Relaxed structures: P4/mmm PdHg(101) on R-3 CaSnF6(11-20)

3 cells of PdHg(101) on 1 of CaSnF6(11-20), with [11-1] along [1-10-1]; the film is strained by +4.5% and −1.4% in the plane and −1.1% along its normal. The learned potential PET-MAD placed the film on the substrate, for up to three pairs of terminations. DFT then relaxed up to 6 Å on each side of the interface, with the rest of the substrate held and the rest of the film rigid, and the same atoms of each slab alone.

The interface (7 Ca, 42 F, 15 Hg, 15 Pd and 7 Sn atoms), relaxed in r2SCAN+rVV10:
86
Lattice="5.8886 0 0 1.3384 7.7252 0 0 0 43.2" pbc="T T F"
F 5.75 2.281 6.747
F 2.414 3.147 7.184
F 6.74 5.522 7.178
Ca 5.861 0.171 7.903
Sn 0.735 3.66 7.962
F 4.878 4.221 8.679
F 3.23 7.224 8.796
F 0.546 1.98 9.098
F 1.681 4.425 9.546
F 5.906 7.121 9.492
F 3.313 1.72 9.671
Sn 4.259 7.683 10.444
Ca 3.604 3.784 10.477
F 3.997 5.879 11.159
F 1.267 0.508 11.348
F 5.514 3.269 11.571
F 3.994 0.483 12.012
F 2.376 3.267 12.331
F 6.863 5.648 12.338
Ca 0 0 13.132
Sn 0.669 3.863 13.132
F 0.364 2.077 13.926
F 4.851 4.458 13.933
F 3.274 7.136 14.125
F 1.678 4.452 14.727
F 3.249 1.785 14.926
F 5.99 7.13 14.919
Sn 2.944 0 15.72
Ca 3.614 3.863 15.72
F 1.237 0.595 16.521
F 3.978 5.94 16.514
F 5.549 3.273 16.713
F 3.953 0.59 17.315
F 2.376 3.267 17.507
F 6.863 5.648 17.514
Ca 0 0 18.308
Sn 0.669 3.863 18.308
F 6.239 2.082 19.086
F 4.855 4.47 19.087
F 3.181 7.204 19.512
F 1.692 4.454 19.877
F 5.947 7.194 20.083
F 3.188 1.776 20.288
Ca 3.628 3.889 20.883
Sn 4.314 7.708 21.051
F 5.585 3.315 21.798
F 4.08 5.891 21.752
F 1.366 0.454 22.097
F 6.882 5.746 22.545
F 4.061 0.479 22.642
F 2.369 3.284 22.606
Sn 0.689 3.947 23.384
Ca 1.336 7.612 23.761
F 0.437 2.11 24.165
F 4.939 4.569 24.215
F 1.755 4.814 24.809
Hg 3.615 7.545 26.8
Hg 0.677 2.33 26.947
Hg 5.072 4.94 26.903
Pd 6.564 7.53 27.046
Pd 3.707 2.381 27.104
Pd 2.231 5.033 27.127
Pd 1.001 0.768 29.314
Hg 3.894 0.754 29.304
Hg 2.379 3.346 29.308
Pd 5.358 3.369 29.314
Pd 3.846 5.945 29.314
Hg 6.759 5.926 29.317
Pd 2.666 1.77 31.617
Hg 5.61 1.77 31.617
Pd 1.149 4.345 31.617
Hg 4.094 4.345 31.617
Hg 2.577 6.92 31.617
Pd 5.521 6.92 31.617
Hg 2.953 0.205 33.921
Pd 5.859 0.181 33.933
Hg 1.436 2.78 33.921
Pd 4.343 2.756 33.933
Pd 2.826 5.332 33.933
Hg 5.808 5.355 33.921
Pd 1.676 1.186 36.153
Pd 6.048 3.761 36.153
Pd 4.531 6.336 36.153
Hg 4.673 1.219 36.401
Hg 3.156 3.794 36.401
Hg 1.639 6.37 36.401

The strained slab of P4/mmm PdHg(101) alone (15 Hg and 15 Pd atoms), relaxed in r2SCAN+rVV10:
30
Lattice="5.8886 0 0 1.3384 7.7252 0 0 0 23.04" pbc="T T F"
Hg 0.776 2.376 6.757
Hg 5.148 4.951 6.757
Hg 3.631 7.526 6.757
Pd 3.779 2.41 7.012
Pd 2.262 4.986 7.012
Pd 6.634 7.561 7.012
Pd 1.061 0.802 9.209
Hg 3.963 0.78 9.215
Hg 2.446 3.355 9.215
Pd 5.433 3.377 9.209
Hg 6.818 5.93 9.215
Pd 3.916 5.952 9.209
Pd 2.748 1.797 11.52
Hg 5.693 1.797 11.52
Pd 1.232 4.372 11.52
Hg 4.176 4.372 11.52
Hg 2.659 6.947 11.52
Pd 5.603 6.947 11.52
Pd 0.053 0.208 13.836
Hg 3.035 0.232 13.824
Hg 1.519 2.807 13.824
Pd 4.425 2.783 13.836
Pd 2.908 5.358 13.836
Hg 5.89 5.382 13.824
Pd 1.758 1.213 16.056
Pd 6.13 3.788 16.056
Pd 4.613 6.363 16.056
Hg 4.755 1.246 16.304
Hg 3.239 3.821 16.304
Hg 1.722 6.396 16.304
